Relaxed structures from a DFT study of these cases:
- MoCl5 adsorbed on a full inhibitor layer of acetone (bound by acetone → C3H5O* + ½ H2; 4.6 per nm²) on bare Mo(110)
- the reaction [C3H5O]* + MoCl5 → Cl* + [C3H5O]MoCl4* at a full inhibitor layer of acetone (bound by acetone → C3H5O* + ½ H2; 4.6 per nm²) on bare Mo(110)
- the reaction MoCl5 → MoCl4* + Cl* at a full inhibitor layer of acetone (bound by acetone → C3H5O* + ½ H2; 4.6 per nm²) on bare Mo(110)
- MoCl5 adsorbed on a full inhibitor layer of acetone (bound by acetone → C3H5O* + ½ H2; 4.6 per nm²), less one molecule per cell, on bare Mo(110)
- the reaction MoCl5 → MoCl4* + Cl* at a full inhibitor layer of acetone (bound by acetone → C3H5O* + ½ H2; 4.6 per nm²), less one molecule per cell, on bare Mo(110)

They can include metastable forms and reference structures, such as a clean host or a free molecule. Learned potentials proposed many of the starting structures, and made any amorphous part.

A slab (C21Cl5H35Mo89O7, net moment 1.9 μB), relaxed in r2SCAN+rVV10 with the first 44 atoms held:
157
Lattice="12.9631 0 0 -6.1003 11.8623 0 0 0 27.5" pbc="T T F"
Mo 6.482 0 6
Mo 9.15 0.539 6
Mo 11.819 1.078 6
Mo 1.525 1.618 6
Mo 4.194 2.157 6
Mo 6.863 2.696 6
Mo 9.532 3.235 6
Mo -0.762 3.774 6
Mo 1.906 4.314 6
Mo 4.575 4.853 6
Mo 7.244 5.392 6
Mo -3.05 5.931 6
Mo -0.381 6.47 6
Mo 2.288 7.01 6
Mo 4.957 7.549 6
Mo 7.625 8.088 6
Mo -2.669 8.627 6
Mo 0 9.166 6
Mo 2.669 9.706 6
Mo 5.338 10.245 6
Mo -4.957 10.784 6
Mo -2.288 11.323 6
Mo 0 0 8.223
Mo 2.669 0.539 8.223
Mo 5.338 1.078 8.223
Mo 8.007 1.618 8.223
Mo 10.676 2.157 8.223
Mo 0.381 2.696 8.223
Mo 3.05 3.235 8.223
Mo 5.719 3.774 8.223
Mo 8.388 4.314 8.223
Mo -1.906 4.853 8.223
Mo 0.763 5.392 8.223
Mo 3.431 5.931 8.223
Mo 6.1 6.47 8.223
Mo 8.769 7.01 8.223
Mo -1.525 7.549 8.223
Mo 1.144 8.088 8.223
Mo 3.813 8.627 8.223
Mo 6.482 9.166 8.223
Mo -3.813 9.706 8.223
Mo -1.144 10.245 8.223
Mo 1.525 10.784 8.223
Mo 4.194 11.323 8.223
Mo 9.129 0.535 10.426
Mo 11.824 1.091 10.364
Mo 4.203 2.14 10.441
Mo 9.541 3.234 10.437
Mo 1.894 4.3 10.439
Mo 7.231 5.405 10.442
Mo 4.967 7.555 10.443
Mo -2.681 8.624 10.425
Mo -2.291 11.331 10.448
Mo 1.51 1.631 10.503
Mo 6.871 2.728 10.454
Mo -0.759 3.79 10.464
Mo 4.573 4.84 10.483
Mo -3.047 5.931 10.481
Mo -0.397 6.478 10.475
Mo 2.291 6.995 10.456
Mo 7.623 8.09 10.473
Mo -0.002 9.146 10.482
Mo 2.643 9.687 10.473
Mo 5.341 10.203 10.468
Mo -4.925 10.788 10.495
Mo 0.406 11.86 10.457
Mo 5.438 1.13 12.535
Mo 10.687 2.149 12.518
Mo -1.09 10.17 12.539
Mo 4.198 11.36 12.455
Mo 3.416 6.036 12.591
Mo 8.827 7.174 12.593
Mo 6.771 11.846 12.599
Mo 8.053 1.642 12.678
Mo 0.32 2.566 12.672
Mo 3.092 3.143 12.749
Mo 5.612 3.781 12.664
Mo 8.417 4.277 12.703
Mo -1.96 4.886 12.672
Mo 0.734 5.316 12.673
Mo 6.129 6.472 12.667
Mo -1.498 7.512 12.704
Mo 1.123 8.014 12.673
Mo 3.777 8.549 12.738
Mo 6.408 9.268 12.735
Mo -3.866 9.753 12.668
Mo 1.526 10.746 12.695
Mo 2.851 0.566 12.796
O 1.468 3.74 14.065
O 6.823 4.883 14.051
O 4.367 0.732 14.325
O 9.508 1.782 14.276
O -4.104 11.154 14.281
O -0.304 7.88 14.388
O 5.131 8.844 14.414
C 3.442 10.532 14.371
C 1.974 5.994 14.501
C 7.494 7.098 14.474
C -0.046 10.247 14.544
H 4.277 11.3 14.499
C 0.184 0.907 14.603
C 4.326 3.122 14.601
C 9.63 4.177 14.595
H 3.074 5.759 14.626
H 8.588 6.796 14.577
C 8.89 2.922 14.698
H 10.73 4.005 14.703
C -0.918 9.088 14.659
C -5.455 11.35 14.656
C 3.663 1.818 14.766
H 5.411 3.001 14.778
C 1.068 4.899 14.763
C 6.539 6.065 14.765
H 0.988 9.946 14.778
H 0.939 1.614 14.939
C 3.907 9.23 14.852
H 2.616 10.925 14.973
H 1.739 6.883 15.079
H 7.321 7.985 15.073
H -0.369 11.113 15.114
H 12.222 1.031 15.167
H 3.926 3.859 15.295
H 9.311 4.915 15.33
H -2.638 8.199 15.598
H 7.34 1.781 15.651
C 7.919 2.695 15.816
C -1.944 9.028 15.753
H -2.511 9.958 15.8
H 7.242 3.536 15.936
H -0.447 3.861 15.869
H 7.515 9.559 15.873
C 7.159 10.587 15.903
C 0.244 4.698 15.981
H 4.886 5.422 16.006
C 2.978 1.606 16.085
C 5.835 5.95 16.071
C 3.443 8.659 16.149
H 6.087 10.591 16.095
H 2.486 0.641 16.156
H -0.334 5.598 16.198
H 3.588 7.582 16.193
H 2.26 2.397 16.3
H 2.387 8.882 16.313
H 5.653 6.952 16.455
H 8.496 2.58 16.74
H -1.441 8.876 16.715
H 6.467 5.433 16.802
H -5.328 11.071 16.764
H 3.748 1.65 16.866
H 0.868 4.481 16.857
H 4.002 9.123 16.972
Cl 9.901 0.216 17.192
Cl 10.676 3.288 18.009
Cl 0.514 1.63 18.33
Mo 11.313 1.085 18.773
Cl 5.863 10.735 19.306
Cl 10.514 1.493 20.821

A slab (C21H35Mo88O7), relaxed in r2SCAN+rVV10 with the first 44 atoms held:
151
Lattice="12.9631 0 0 -6.1003 11.8623 0 0 0 25" pbc="T T F"
Mo 6.482 0 6
Mo 9.15 0.539 6
Mo 11.819 1.078 6
Mo 1.525 1.618 6
Mo 4.194 2.157 6
Mo 6.863 2.696 6
Mo 9.532 3.235 6
Mo -0.762 3.774 6
Mo 1.906 4.314 6
Mo 4.575 4.853 6
Mo 7.244 5.392 6
Mo -3.05 5.931 6
Mo -0.381 6.47 6
Mo 2.288 7.01 6
Mo 4.957 7.549 6
Mo 7.625 8.088 6
Mo -2.669 8.627 6
Mo 0 9.166 6
Mo 2.669 9.706 6
Mo 5.338 10.245 6
Mo -4.957 10.784 6
Mo -2.288 11.323 6
Mo 0 0 8.223
Mo 2.669 0.539 8.223
Mo 5.338 1.078 8.223
Mo 8.007 1.618 8.223
Mo 10.676 2.157 8.223
Mo 0.381 2.696 8.223
Mo 3.05 3.235 8.223
Mo 5.719 3.774 8.223
Mo 8.388 4.314 8.223
Mo -1.906 4.853 8.223
Mo 0.763 5.392 8.223
Mo 3.431 5.931 8.223
Mo 6.1 6.47 8.223
Mo 8.769 7.01 8.223
Mo -1.525 7.549 8.223
Mo 1.144 8.088 8.223
Mo 3.813 8.627 8.223
Mo 6.482 9.166 8.223
Mo -3.813 9.706 8.223
Mo -1.144 10.245 8.223
Mo 1.525 10.784 8.223
Mo 4.194 11.323 8.223
Mo 9.135 0.533 10.431
Mo 11.819 1.09 10.357
Mo 4.201 2.138 10.449
Mo 9.539 3.237 10.437
Mo 1.895 4.297 10.44
Mo 7.236 5.405 10.441
Mo 4.973 7.553 10.432
Mo -2.677 8.628 10.426
Mo -2.289 11.333 10.449
Mo 6.509 -0.001 10.461
Mo 1.51 1.631 10.499
Mo 6.872 2.728 10.456
Mo -0.759 3.791 10.46
Mo 4.574 4.839 10.481
Mo -3.05 5.937 10.479
Mo -0.395 6.481 10.472
Mo 2.289 6.997 10.451
Mo 7.623 8.093 10.475
Mo 0.001 9.149 10.482
Mo 2.651 9.686 10.482
Mo 5.339 10.199 10.472
Mo -4.927 10.787 10.49
Mo 5.445 1.132 12.547
Mo 10.69 2.154 12.51
Mo -1.08 10.177 12.54
Mo 4.176 11.378 12.472
Mo 3.412 6.041 12.583
Mo 8.82 7.184 12.593
Mo 6.771 11.85 12.576
Mo 8.052 1.657 12.692
Mo 0.321 2.567 12.662
Mo 5.61 3.783 12.665
Mo 8.419 4.273 12.714
Mo -1.959 4.895 12.662
Mo 0.724 5.324 12.666
Mo 6.125 6.481 12.652
Mo -1.501 7.517 12.702
Mo 1.117 8.017 12.673
Mo 3.784 8.516 12.736
Mo -3.865 9.762 12.659
Mo 1.549 10.751 12.7
Mo 2.852 0.557 12.814
Mo 3.099 3.13 12.752
Mo 6.397 9.287 12.761
O 1.462 3.722 14.072
O 6.813 4.887 14.067
O 4.369 0.726 14.339
O 9.534 1.799 14.289
O -4.077 11.127 14.316
O -0.302 7.885 14.395
O 5.033 8.915 14.411
C 1.966 5.988 14.494
C 7.445 7.13 14.459
C -0.032 10.255 14.54
C 3.395 10.694 14.457
C 0.193 0.873 14.586
C 4.313 3.12 14.614
C 9.641 4.208 14.591
H 3.059 5.744 14.64
H 8.539 6.852 14.6
C -0.912 9.101 14.648
C -5.446 11.304 14.625
H 4.258 11.398 14.614
C 8.88 2.95 14.662
H 10.738 4.035 14.703
C 1.041 4.897 14.736
C 6.487 6.086 14.737
C 3.636 1.812 14.754
H 5.39 3.004 14.824
C 3.772 9.308 14.798
H 1.007 9.952 14.755
H 0.949 1.57 14.936
H 7.241 8.022 15.041
H 12.225 0.994 15.142
H 1.721 6.881 15.062
H -0.347 11.123 15.111
H 2.6 11.1 15.089
H 3.888 3.857 15.294
H 9.308 4.955 15.312
H -2.637 8.228 15.592
H 7.336 1.829 15.662
C -1.935 9.051 15.748
C 7.961 2.711 15.832
H -2.497 9.985 15.788
H -0.453 3.866 15.859
H 7.558 9.557 15.908
C 7.154 10.569 15.894
H 7.317 3.567 16.017
C 0.241 4.701 15.977
H 4.857 5.403 15.985
C 5.777 5.98 16.043
H 6.076 10.52 16.035
C 2.972 1.59 16.092
H 3.492 7.644 16.139
C 3.305 8.714 16.093
H 2.498 0.615 16.156
H -0.329 5.606 16.191
H 2.236 8.886 16.234
H 2.245 2.372 16.313
H 5.537 6.986 16.383
H 8.569 2.531 16.728
H -1.428 8.898 16.71
H -5.373 11.102 16.748
H 0.888 4.489 16.839
H 6.425 5.519 16.801
H 3.756 1.643 16.858
H 3.829 9.193 16.932

A slab (C21Cl5H35Mo89O7, net moment 2.5 μB), relaxed in r2SCAN+rVV10 with the first 44 atoms held:
157
Lattice="12.9631 0 0 -6.1003 11.8623 0 0 0 27.5" pbc="T T F"
Mo 6.482 0 6
Mo 9.15 0.539 6
Mo 11.819 1.078 6
Mo 1.525 1.618 6
Mo 4.194 2.157 6
Mo 6.863 2.696 6
Mo 9.532 3.235 6
Mo -0.762 3.774 6
Mo 1.906 4.314 6
Mo 4.575 4.853 6
Mo 7.244 5.392 6
Mo -3.05 5.931 6
Mo -0.381 6.47 6
Mo 2.288 7.01 6
Mo 4.957 7.549 6
Mo 7.625 8.088 6
Mo -2.669 8.627 6
Mo 0 9.166 6
Mo 2.669 9.706 6
Mo 5.338 10.245 6
Mo -4.957 10.784 6
Mo -2.288 11.323 6
Mo 0 0 8.223
Mo 2.669 0.539 8.223
Mo 5.338 1.078 8.223
Mo 8.007 1.618 8.223
Mo 10.676 2.157 8.223
Mo 0.381 2.696 8.223
Mo 3.05 3.235 8.223
Mo 5.719 3.774 8.223
Mo 8.388 4.314 8.223
Mo -1.906 4.853 8.223
Mo 0.763 5.392 8.223
Mo 3.431 5.931 8.223
Mo 6.1 6.47 8.223
Mo 8.769 7.01 8.223
Mo -1.525 7.549 8.223
Mo 1.144 8.088 8.223
Mo 3.813 8.627 8.223
Mo 6.482 9.166 8.223
Mo -3.813 9.706 8.223
Mo -1.144 10.245 8.223
Mo 1.525 10.784 8.223
Mo 4.194 11.323 8.223
Mo 9.146 0.534 10.443
Mo 11.796 1.072 10.398
Mo 6.877 2.749 10.45
Mo 9.543 3.235 10.438
Mo 1.901 4.302 10.441
Mo 2.285 6.99 10.438
Mo 4.941 7.558 10.423
Mo -2.686 8.618 10.419
Mo 5.342 10.219 10.436
Mo -2.293 11.333 10.439
Mo 0.396 11.856 10.441
Mo 1.523 1.631 10.506
Mo 4.213 2.163 10.452
Mo -0.747 3.755 10.452
Mo 4.591 4.856 10.503
Mo 7.244 5.388 10.529
Mo 9.903 5.927 10.471
Mo -0.395 6.463 10.454
Mo 7.61 8.08 10.475
Mo 0.014 9.149 10.478
Mo 2.651 9.72 10.454
Mo -4.929 10.781 10.469
Mo 5.398 1.152 12.517
Mo 3.766 8.629 12.544
Mo -1.103 10.175 12.512
Mo 8.027 1.562 12.562
Mo 10.692 2.138 12.596
Mo 0.376 2.567 12.642
Mo -1.926 4.866 12.581
Mo 3.421 5.98 12.56
Mo 8.802 7.117 12.606
Mo 1.163 8.061 12.614
Mo -3.886 9.7 12.643
Mo 4.204 11.336 12.638
Mo 6.789 11.832 12.566
Mo 8.486 4.222 12.735
Mo 0.772 5.328 12.655
Mo 6.069 6.543 12.743
Mo -1.505 7.517 12.669
Mo 6.479 9.246 12.659
Mo 2.875 0.531 12.801
Mo 3.12 3.154 12.752
Mo 5.729 3.795 12.79
Mo 1.468 10.819 12.793
O 1.502 3.709 14.085
O 4.392 0.72 14.329
O -0.262 7.784 14.329
O -3.96 11.052 14.293
O 7.134 4.223 14.38
H 8.473 1.438 14.531
C 2.056 5.964 14.504
H 8.675 6.438 14.517
C 7.563 6.61 14.496
C -0.12 10.158 14.507
C 0.275 0.717 14.609
C 4.297 3.096 14.625
H -1.79 4.794 14.578
H 3.15 5.704 14.619
Cl 5.076 8.371 14.592
C -0.931 8.958 14.59
C -5.313 11.198 14.629
C 8.01 0.419 14.658
O 10.668 2.256 14.717
C 10.079 4.516 14.7
H 0.943 9.875 14.701
O 4.125 11.397 14.703
C 3.644 1.782 14.765
H 5.373 2.979 14.848
C 1.133 4.887 14.76
C 6.738 5.472 14.817
H 0.991 1.48 14.903
H 12.294 0.808 15.139
H 1.84 6.864 15.077
H -0.469 10.972 15.136
H 7.354 7.449 15.151
C 2.914 11.388 15.153
H 7.124 0.488 15.283
C 10.059 3.217 15.286
H 3.865 3.828 15.304
H 9.653 5.267 15.359
H -2.599 7.969 15.536
C -1.979 8.858 15.651
H 7.607 9.322 15.717
H -2.61 9.745 15.684
C 7.293 10.361 15.829
H -0.33 3.84 15.908
C 0.334 4.702 16.003
H 6.224 10.399 16.027
C 2.98 1.538 16.099
H 2.944 9.477 16.133
H 2.535 0.55 16.168
C 6.056 5.462 16.157
H -0.254 5.596 16.214
H 2.234 2.3 16.323
H 5.3 4.69 16.251
C 2.673 10.513 16.345
H 8.264 3.131 16.401
H 5.603 6.428 16.372
C 9.334 2.953 16.562
H -1.439 8.802 16.617
H 1.65 10.556 16.711
H -5.137 10.767 16.698
H 3.761 1.609 16.865
H 9.487 1.927 16.889
H 0.992 4.537 16.865
H 6.818 5.279 16.926
H 3.348 10.858 17.136
H 9.652 3.654 17.336
Cl 9.611 6.501 17.818
Cl 0.513 7.823 18.084
Mo -1.724 7.881 18.699
Cl -2.867 9.846 18.906
Cl -1.507 7.088 20.802

A slab (C21Cl5H35Mo89O7, net moment 2.5 μB), relaxed in r2SCAN+rVV10 with the first 44 atoms held:
157
Lattice="12.9631 0 0 -6.1003 11.8623 0 0 0 27.5" pbc="T T F"
Mo 6.482 0 6
Mo 9.15 0.539 6
Mo 11.819 1.078 6
Mo 1.525 1.618 6
Mo 4.194 2.157 6
Mo 6.863 2.696 6
Mo 9.532 3.235 6
Mo -0.762 3.774 6
Mo 1.906 4.314 6
Mo 4.575 4.853 6
Mo 7.244 5.392 6
Mo -3.05 5.931 6
Mo -0.381 6.47 6
Mo 2.288 7.01 6
Mo 4.957 7.549 6
Mo 7.625 8.088 6
Mo -2.669 8.627 6
Mo 0 9.166 6
Mo 2.669 9.706 6
Mo 5.338 10.245 6
Mo -4.957 10.784 6
Mo -2.288 11.323 6
Mo 0 0 8.223
Mo 2.669 0.539 8.223
Mo 5.338 1.078 8.223
Mo 8.007 1.618 8.223
Mo 10.676 2.157 8.223
Mo 0.381 2.696 8.223
Mo 3.05 3.235 8.223
Mo 5.719 3.774 8.223
Mo 8.388 4.314 8.223
Mo -1.906 4.853 8.223
Mo 0.763 5.392 8.223
Mo 3.431 5.931 8.223
Mo 6.1 6.47 8.223
Mo 8.769 7.01 8.223
Mo -1.525 7.549 8.223
Mo 1.144 8.088 8.223
Mo 3.813 8.627 8.223
Mo 6.482 9.166 8.223
Mo -3.813 9.706 8.223
Mo -1.144 10.245 8.223
Mo 1.525 10.784 8.223
Mo 4.194 11.323 8.223
Mo 9.145 0.534 10.443
Mo 11.795 1.072 10.396
Mo 9.543 3.236 10.438
Mo 1.902 4.303 10.439
Mo 2.286 6.991 10.437
Mo 4.942 7.559 10.423
Mo -2.684 8.617 10.42
Mo 5.342 10.219 10.436
Mo -2.293 11.332 10.439
Mo 0.395 11.855 10.441
Mo 1.523 1.63 10.505
Mo 4.213 2.162 10.45
Mo 6.877 2.75 10.45
Mo -0.747 3.756 10.453
Mo 4.591 4.856 10.501
Mo 7.242 5.39 10.53
Mo 9.903 5.926 10.474
Mo -0.395 6.465 10.454
Mo 7.613 8.082 10.475
Mo 0.014 9.149 10.479
Mo 2.65 9.72 10.455
Mo -4.928 10.779 10.471
Mo 5.398 1.152 12.518
Mo 3.766 8.629 12.545
Mo -1.11 10.176 12.511
Mo 8.027 1.564 12.562
Mo 10.694 2.139 12.595
Mo 0.376 2.566 12.639
Mo -1.921 4.871 12.583
Mo 3.424 5.985 12.558
Mo 8.803 7.12 12.607
Mo 1.157 8.061 12.618
Mo -3.882 9.699 12.648
Mo 4.205 11.339 12.641
Mo 6.786 11.831 12.564
Mo 3.123 3.154 12.747
Mo 8.493 4.218 12.745
Mo 0.774 5.331 12.651
Mo 6.073 6.542 12.731
Mo -1.504 7.518 12.67
Mo 6.475 9.243 12.661
Mo 2.875 0.533 12.802
Mo 5.73 3.795 12.786
Mo 1.469 10.819 12.797
O 1.507 3.709 14.072
O 4.39 0.727 14.332
O -0.266 7.799 14.339
O -3.963 11.057 14.294
O 7.128 4.233 14.376
H 8.467 1.443 14.531
C 2.054 5.963 14.502
H 8.67 6.456 14.518
C 7.555 6.62 14.495
C -0.127 10.167 14.509
C 0.272 0.727 14.602
C 4.297 3.104 14.621
H -1.822 4.809 14.585
H 3.149 5.708 14.618
Cl 5.061 8.388 14.603
C -0.92 8.968 14.633
C -5.319 11.206 14.624
C 8.004 0.424 14.656
O 10.676 2.261 14.713
C 10.052 4.513 14.694
H 0.948 9.893 14.668
O 4.119 11.401 14.703
C 3.641 1.792 14.761
H 5.372 2.985 14.845
C 1.134 4.883 14.751
C 6.733 5.481 14.815
H 0.989 1.488 14.895
H 12.293 0.82 15.134
H 1.835 6.86 15.078
H 7.34 7.46 15.146
H -0.466 10.988 15.134
C 2.905 11.387 15.148
H 7.118 0.494 15.281
C 10.045 3.21 15.278
H 3.866 3.838 15.298
H 9.612 5.253 15.357
H -2.603 7.999 15.557
C -1.959 8.867 15.707
H 7.601 9.337 15.723
H -2.577 9.765 15.727
C 7.281 10.375 15.826
H -0.336 3.823 15.878
C 0.323 4.686 15.981
H 6.211 10.41 16.015
C 2.971 1.555 16.093
H 2.94 9.477 16.128
H 2.523 0.568 16.161
C 6.053 5.469 16.156
H -0.272 5.579 16.184
H 2.224 2.318 16.314
H 5.305 4.689 16.254
C 2.662 10.511 16.339
H 8.259 3.169 16.41
H 5.589 6.431 16.368
C 9.321 2.939 16.551
H -1.459 8.753 16.675
H 1.637 10.552 16.7
H -5.161 10.794 16.697
H 3.749 1.63 16.862
H 9.439 1.9 16.852
H 0.966 4.522 16.853
H 6.818 5.296 16.924
H 3.331 10.86 17.134
H 9.686 3.603 17.34
Cl 9.611 6.447 17.918
Cl 0.451 7.542 18.267
Cl -1.113 4.174 19.127
Mo -1.38 6.444 19.122
Cl -1.481 7.473 21.136

A slab (C21Cl5H35Mo89O7, net moment 2 μB), relaxed in r2SCAN+rVV10 with the first 44 atoms held:
157
Lattice="12.9631 0 0 -6.1003 11.8623 0 0 0 27.5" pbc="T T F"
Mo 6.482 0 6
Mo 9.15 0.539 6
Mo 11.819 1.078 6
Mo 1.525 1.618 6
Mo 4.194 2.157 6
Mo 6.863 2.696 6
Mo 9.532 3.235 6
Mo -0.762 3.774 6
Mo 1.906 4.314 6
Mo 4.575 4.853 6
Mo 7.244 5.392 6
Mo -3.05 5.931 6
Mo -0.381 6.47 6
Mo 2.288 7.01 6
Mo 4.957 7.549 6
Mo 7.625 8.088 6
Mo -2.669 8.627 6
Mo 0 9.166 6
Mo 2.669 9.706 6
Mo 5.338 10.245 6
Mo -4.957 10.784 6
Mo -2.288 11.323 6
Mo 0 0 8.223
Mo 2.669 0.539 8.223
Mo 5.338 1.078 8.223
Mo 8.007 1.618 8.223
Mo 10.676 2.157 8.223
Mo 0.381 2.696 8.223
Mo 3.05 3.235 8.223
Mo 5.719 3.774 8.223
Mo 8.388 4.314 8.223
Mo -1.906 4.853 8.223
Mo 0.763 5.392 8.223
Mo 3.431 5.931 8.223
Mo 6.1 6.47 8.223
Mo 8.769 7.01 8.223
Mo -1.525 7.549 8.223
Mo 1.144 8.088 8.223
Mo 3.813 8.627 8.223
Mo 6.482 9.166 8.223
Mo -3.813 9.706 8.223
Mo -1.144 10.245 8.223
Mo 1.525 10.784 8.223
Mo 4.194 11.323 8.223
Mo 9.115 0.533 10.447
Mo 11.821 1.083 10.357
Mo 4.202 2.134 10.428
Mo 9.547 3.229 10.427
Mo 1.907 4.32 10.431
Mo 7.231 5.381 10.439
Mo -0.389 6.476 10.442
Mo 4.965 7.556 10.443
Mo -2.661 8.623 10.433
Mo 1.512 1.633 10.478
Mo 6.864 2.706 10.489
Mo -0.75 3.795 10.452
Mo 4.576 4.841 10.486
Mo -3.051 5.933 10.466
Mo 2.289 7.002 10.456
Mo 7.634 8.098 10.459
Mo -0.001 9.14 10.471
Mo 2.652 9.683 10.462
Mo 5.344 10.23 10.46
Mo -4.924 10.79 10.477
Mo -2.296 11.312 10.494
Mo 0.402 11.854 10.49
Mo 10.682 2.147 12.519
Mo 4.189 11.349 12.462
Mo 5.377 1.071 12.63
Mo 0.313 2.631 12.603
Mo -1.927 4.912 12.61
Mo 3.435 6.058 12.611
Mo 8.804 7.161 12.553
Mo 1.08 8.083 12.615
Mo 6.427 9.199 12.601
Mo -1.213 10.178 12.552
Mo 12.89 0.015 12.657
Mo 8.117 1.685 12.722
Mo 3.088 3.157 12.732
Mo 5.605 3.762 12.657
Mo 8.424 4.258 12.722
Mo 0.76 5.375 12.694
Mo 6.139 6.43 12.666
Mo -1.563 7.484 12.736
Mo 3.823 8.546 12.729
Mo 1.495 10.707 12.727
Mo 2.75 0.648 12.775
Mo -3.798 9.713 12.79
O 1.478 3.758 14.003
O 6.825 4.814 14.057
O -4.588 11.405 14.133
O 4.146 0.742 14.339
O 9.634 1.985 14.365
O 5.312 8.828 14.351
H 4.479 11.316 14.432
H -2.006 4.195 14.525
C 2.054 5.947 14.545
C 7.484 7.022 14.468
C 3.651 10.522 14.459
Cl 7.007 0.527 14.587
C -0.069 1.283 14.589
C 4.301 3.132 14.627
C 9.838 4.371 14.558
H 3.147 5.648 14.606
H 8.57 6.739 14.563
C -2.243 9.901 14.615
H -1.191 10.302 14.606
C -5.869 11.706 14.72
C 3.538 1.884 14.772
H 5.37 2.965 14.834
C 9.134 3.153 14.837
C 1.125 4.877 14.768
C 6.541 5.99 14.769
H 0.747 1.911 14.937
O -1.792 7.536 14.893
Cl 0.961 9.044 14.898
C 4.195 9.275 14.929
H 7.29 7.917 15.038
H 11.96 1.521 15.095
H -2.763 10.713 15.115
H 2.852 10.882 15.1
H 1.902 6.805 15.188
H 3.924 3.894 15.305
H 9.625 5.181 15.254
C -2.325 8.7 15.46
H -4.41 9.101 15.744
H -0.279 3.684 15.823
H 7.211 2.929 15.859
H 6.756 9.898 15.859
C 0.272 4.616 15.956
H 4.803 5.508 15.985
C 6.764 10.978 15.98
H 2.232 0.784 16.106
C 2.815 1.699 16.08
C 8.273 3.054 16.067
H -0.478 5.394 16.104
C 5.831 5.856 16.071
H 3.71 7.618 16.224
H 2.18 2.551 16.32
C -3.585 8.64 16.288
C 3.869 8.693 16.258
H 5.775 11.29 16.32
H 8.594 2.184 16.644
H 5.821 6.822 16.569
H -3.849 7.63 16.587
Mo -0.623 7.941 16.555
H 8.4 3.947 16.68
H 6.371 5.156 16.718
H 2.984 9.146 16.693
H -5.484 11.232 16.771
H 3.583 1.626 16.859
H 0.854 4.571 16.882
H 4.715 8.878 16.931
H -3.433 9.228 17.197
Cl -0.688 10.032 17.597
Cl -1.925 6.527 17.901
Cl 1.289 7.313 17.861

A slab (C18Cl5H30Mo89O6, net moment 1 μB), relaxed in r2SCAN+rVV10 with the first 44 atoms held:
148
Lattice="12.9631 0 0 -6.1003 11.8623 0 0 0 27.5" pbc="T T F"
Mo 6.482 0 6
Mo 9.15 0.539 6
Mo 11.819 1.078 6
Mo 1.525 1.618 6
Mo 4.194 2.157 6
Mo 6.863 2.696 6
Mo 9.532 3.235 6
Mo -0.762 3.774 6
Mo 1.906 4.314 6
Mo 4.575 4.853 6
Mo 7.244 5.392 6
Mo -3.05 5.931 6
Mo -0.381 6.47 6
Mo 2.288 7.01 6
Mo 4.957 7.549 6
Mo 7.625 8.088 6
Mo -2.669 8.627 6
Mo 0 9.166 6
Mo 2.669 9.706 6
Mo 5.338 10.245 6
Mo -4.957 10.784 6
Mo -2.288 11.323 6
Mo 0 0 8.223
Mo 2.669 0.539 8.223
Mo 5.338 1.078 8.223
Mo 8.007 1.618 8.223
Mo 10.676 2.157 8.223
Mo 0.381 2.696 8.223
Mo 3.05 3.235 8.223
Mo 5.719 3.774 8.223
Mo 8.388 4.314 8.223
Mo -1.906 4.853 8.223
Mo 0.763 5.392 8.223
Mo 3.431 5.931 8.223
Mo 6.1 6.47 8.223
Mo 8.769 7.01 8.223
Mo -1.525 7.549 8.223
Mo 1.144 8.088 8.223
Mo 3.813 8.627 8.223
Mo 6.482 9.166 8.223
Mo -3.813 9.706 8.223
Mo -1.144 10.245 8.223
Mo 1.525 10.784 8.223
Mo 4.194 11.323 8.223
Mo 11.829 1.09 10.396
Mo 4.187 2.166 10.437
Mo -0.742 3.78 10.434
Mo -0.371 6.472 10.438
Mo 4.967 7.561 10.448
Mo 7.62 8.083 10.44
Mo -2.701 8.636 10.394
Mo -2.301 11.328 10.44
Mo 0.387 11.857 10.409
Mo 9.135 0.53 10.477
Mo 1.501 1.608 10.507
Mo 6.899 2.733 10.472
Mo 9.543 3.22 10.455
Mo 1.874 4.3 10.467
Mo 4.584 4.866 10.469
Mo 7.25 5.393 10.454
Mo -3.047 5.93 10.452
Mo 2.304 7.015 10.475
Mo -0.006 9.162 10.48
Mo 2.659 9.691 10.51
Mo 5.34 10.216 10.475
Mo -4.943 10.797 10.503
Mo 5.405 1.102 12.494
Mo 10.698 2.219 12.542
Mo -1.898 4.921 12.516
Mo 3.411 5.926 12.543
Mo 7.983 1.559 12.639
Mo 3.142 3.176 12.629
Mo 5.659 3.772 12.64
Mo 0.811 5.341 12.632
Mo 8.809 7.141 12.552
Mo -1.527 7.543 12.648
Mo 6.445 9.208 12.64
Mo -3.897 9.757 12.638
Mo -1.127 10.124 12.563
Mo 4.228 11.355 12.605
Mo 12.903 0.023 12.678
Mo 2.895 0.516 12.736
Mo 6.141 6.473 12.656
Mo 0.308 2.632 12.751
Mo 8.47 4.322 12.807
Mo 1.136 7.962 12.757
Mo 3.799 8.631 12.769
Mo 1.451 10.762 12.768
O 9.287 2.59 14.09
O 6.775 4.876 14.069
O 4.38 0.811 14.296
O 0.438 4.119 14.342
O -3.895 11.118 14.293
O -0.431 7.602 14.369
C 4.347 3.187 14.536
H -1.856 4.353 14.496
C 7.493 7.044 14.532
C 0.564 1.032 14.591
C 10.057 4.713 14.646
H 8.55 6.679 14.573
C -1.159 8.762 14.611
C -0.35 9.979 14.643
H 1.432 1.684 14.697
H 5.451 3.063 14.654
C -5.19 11.458 14.7
C 3.733 1.899 14.79
C 6.486 6.054 14.777
Cl 7.554 0.324 14.884
C 9.144 3.67 14.895
Cl 2.445 7.832 14.883
Cl 5.213 9.008 14.875
Mo 3.116 10.261 14.854
Cl 10.655 0.26 14.981
H 7.398 7.939 15.132
H -0.861 10.825 15.101
H 3.98 3.955 15.211
H 0.587 9.785 15.163
H -0.22 1.288 15.288
H 10.019 5.555 15.328
H -2.814 7.721 15.543
H 2.339 5.404 15.565
C 0.615 4.214 15.687
H 4.565 5.814 15.749
C -2.189 8.601 15.699
H -2.829 9.482 15.747
H 7.296 3.099 15.83
H -1.149 2.989 15.938
C 5.619 5.951 15.99
H 7.661 9.704 15.955
C -5.512 10.773 16.001
C 8.272 3.513 16.084
H 2.682 0.683 16.23
C 3.166 1.652 16.162
C 1.628 4.909 16.208
H 6.423 10.922 16.315
H 2.488 2.445 16.472
C -0.412 3.515 16.541
H 8.147 4.469 16.59
H 5.937 5.113 16.619
H 5.699 6.866 16.573
H -1.667 8.493 16.658
H 8.755 2.81 16.774
H -4.858 11.195 16.774
H 4.02 1.648 16.851
H 0.059 2.79 17.209
H -0.941 4.24 17.163
H 1.736 5.015 17.28
Cl 2.939 10.21 17.268
